Cs2Rb2Br3I (Cmmm)

Cs2Rb2Br3I was built from Fr4Br3I (Cmmm; itself a constructed crystal) by replacing Fr by Rb, then replacing 50% of the Rb by Cs in an ordered pattern.

Structure relaxed by r2SCAN in our DFT code. Also run on that structure: G0W0@HSE06 (VASP). Relaxed separately: PBEsol (our DFT code).

Computing times, on virtual CPUs of a shared Intel Xeon server
Method | k-points | One run
r2SCAN (our DFT code) | 3×3×5 | 68 s on 1 CPU
PBEsol (our DFT code) | 3×3×5 | 26 s on 1 CPU
r2SCAN+D3(BJ)-ATM (our DFT code) | 3×3×5 | 94 s on 1 CPU
HSE06 (our DFT code) | 2×2×3 | 64 s on 1 CPU
DD-PBE0 (our DFT code) | 2×2×3 | 1.9 min on 1 CPU
G0W0@HSE06 (VASP) | 1×1×2 | not given
evGW0@r2SCAN (VASP) | 2×2×2 | not given
One run is the wall time to compute the 8-atom cell from scratch, at fixed geometry with those k-points, plus any analysis of its bands, orbitals and charges, which differs between methods. One run of DD-PBE0 (our DFT code) leaves out the run for its permittivity.

The G0W0@HSE06 gap is rough, as its basis and k-mesh aren't fully converged. Spin-orbit coupling is left out of the properties listed below, though the crystal holds I. The formation energy's elemental references include the Br2 molecule and the I2 molecule.

The crystal is orthorhombic (Cmmm). Its primitive cell in extended XYZ format, in Å:
8
Lattice="5.1184 -7.3106 0 5.1184 7.3106 0 0 0 5.1124" pbc="T T T"
Br 0 0 2.556
Br 2.559 3.655 0
Br 2.559 -3.655 0
I 5.118 0 2.556
Rb 2.449 0 0
Rb 7.788 0 0
Cs 5.118 -3.744 2.556
Cs 5.118 3.744 2.556

Method | Band gap (eV) | Formation energy (eV/atom) | Volume per atom (Å³) | Bulk modulus (GPa)
r2SCAN | 4.52 | −2.029 | 47.83 | n/a
G0W0@HSE06 | 6.46 | n/a | n/a | n/a
PBEsol | 3.94 | −1.820 | 45.69 | 12

In r2SCAN the gap is direct; the valence edge is mainly I p. The self-consistent evGW0@r2SCAN in the program VASP gives a band gap of 6.63 eV.

At 0 K, r2SCAN finds a vibration that is very soft or unstable, though BEEF-vdW in the program VASP finds no imaginary vibration at the zone centre. Its r2SCAN energy of mixing from Rb4Br3I and Cs4Br3I in the Cmmm structure is +7 meV/atom.